Relaxed surfaces of MgPtSb (F-43m)

Miller indices refer to the conventional cell with roughly a = 6.3 Å. A slab's termination, or an adsorbate's site, needn't be the most stable one. Unless it was free, the lattice is the bulk crystal's, which may come from another functional.

A (111) slab (3 Mg, 3 Pt and 3 Sb atoms), relaxed in RPBE with the first 5 atoms held:
9
Lattice="4.5298 0 0 -2.2649 3.9229 0 0 0 23.5664" pbc="T T F"
Mg 0 2.615 6.196
Pt 2.265 1.308 6.923
Sb 0 0 7.695
Mg 2.265 1.308 9.609
Pt 0 0 10.533
Sb 0 2.615 11.453
Mg 0 0 13.31
Pt 0 2.615 14.203
Sb 2.265 1.308 15.013

A (111) slab (3 Mg, 3 Pt and 3 Sb atoms), relaxed in RPBE with the first 5 atoms held:
9
Lattice="4.5298 0 0 -2.2649 3.9229 0 0 0 23.5664" pbc="T T F"
Sb 2.265 1.308 6.055
Pt 0 2.615 6.863
Mg 0 0 7.755
Sb 0 2.615 9.609
Pt 0 0 10.533
Mg 2.265 1.308 11.368
Sb 0 0 13.337
Pt 2.265 1.308 14.087
Mg 0 2.615 14.812

A (111) slab with Cl added as an adsorbate (1 Cl, 9 Mg, 9 Pt and 9 Sb atoms), relaxed in RPBE with the first 15 atoms held:
28
Lattice="0 7.8458 0 -6.7947 3.9229 0 0 0 23.5664" pbc="T T F"
Sb -2.265 1.308 6.055
Sb -4.53 5.231 6.055
Sb 0 5.231 6.055
Pt -4.53 2.615 6.863
Pt 0 2.615 6.863
Pt -2.265 6.538 6.863
Mg 0 0 7.755
Mg -2.265 3.923 7.755
Mg -4.53 7.846 7.755
Sb -4.53 2.615 9.609
Sb 0 2.615 9.609
Sb -2.265 6.538 9.609
Pt 0 0 10.533
Pt -2.265 3.923 10.533
Pt -4.53 7.846 10.533
Mg -4.522 5.226 11.34
Mg 0 5.239 11.342
Mg -2.273 9.149 11.34
Sb 0 0.041 13.336
Sb -2.225 3.897 13.337
Sb -4.569 7.82 13.337
Pt -4.503 5.211 14.025
Pt 0 5.257 14.027
Pt -2.292 9.134 14.025
Mg -2.265 6.534 14.828
Mg -4.529 10.457 14.828
Mg 0 2.609 15.169
Cl 0 2.596 17.432

A (111) slab with Cl added as an adsorbate (1 Cl, 9 Mg, 9 Pt and 9 Sb atoms), relaxed in RPBE with the first 15 atoms held:
28
Lattice="0 7.8458 0 -6.7947 3.9229 0 0 0 23.5664" pbc="T T F"
Sb -2.265 1.308 6.055
Sb -4.53 5.231 6.055
Sb 0 5.231 6.055
Pt -4.53 2.615 6.863
Pt 0 2.615 6.863
Pt -2.265 6.538 6.863
Mg 0 0 7.755
Mg -2.265 3.923 7.755
Mg -4.53 7.846 7.755
Sb -4.53 2.615 9.609
Sb 0 2.615 9.609
Sb -2.265 6.538 9.609
Pt 0 0 10.533
Pt -2.265 3.923 10.533
Pt -4.53 7.846 10.533
Mg -2.276 1.314 11.301
Mg -4.525 5.229 11.386
Mg -6.791 9.15 11.386
Sb -0.006 0.003 13.267
Sb -2.25 3.972 13.379
Sb -4.565 7.808 13.379
Pt -2.329 1.345 13.914
Pt -0.009 5.206 14.129
Pt -4.513 5.251 14.129
Mg -4.559 2.632 14.803
Mg -0.095 2.398 15.115
Mg -2.124 6.729 15.115
Cl -1.13 0.653 16.831

A (111) slab (9 Mg, 9 Pt and 9 Sb atoms), relaxed in RPBE with the first 15 atoms held:
27
Lattice="0 7.8458 0 -6.7947 3.9229 0 0 0 23.5664" pbc="T T F"
Sb -2.265 1.308 6.055
Sb -4.53 5.231 6.055
Sb 0 5.231 6.055
Pt -4.53 2.615 6.863
Pt 0 2.615 6.863
Pt -2.265 6.538 6.863
Mg 0 0 7.755
Mg -2.265 3.923 7.755
Mg -4.53 7.846 7.755
Sb -4.53 2.615 9.609
Sb 0 2.615 9.609
Sb -2.265 6.538 9.609
Pt 0 0 10.533
Pt -2.265 3.923 10.533
Pt -4.53 7.846 10.533
Mg -2.265 1.308 11.357
Mg -4.53 5.231 11.357
Mg 0 5.23 11.357
Sb 0 0 13.33
Sb -2.265 3.923 13.33
Sb -4.53 7.846 13.33
Pt -2.264 1.308 14.082
Pt -4.53 5.231 14.082
Pt 0 5.23 14.082
Mg -4.53 2.615 14.811
Mg 0 2.615 14.812
Mg -2.265 6.538 14.811
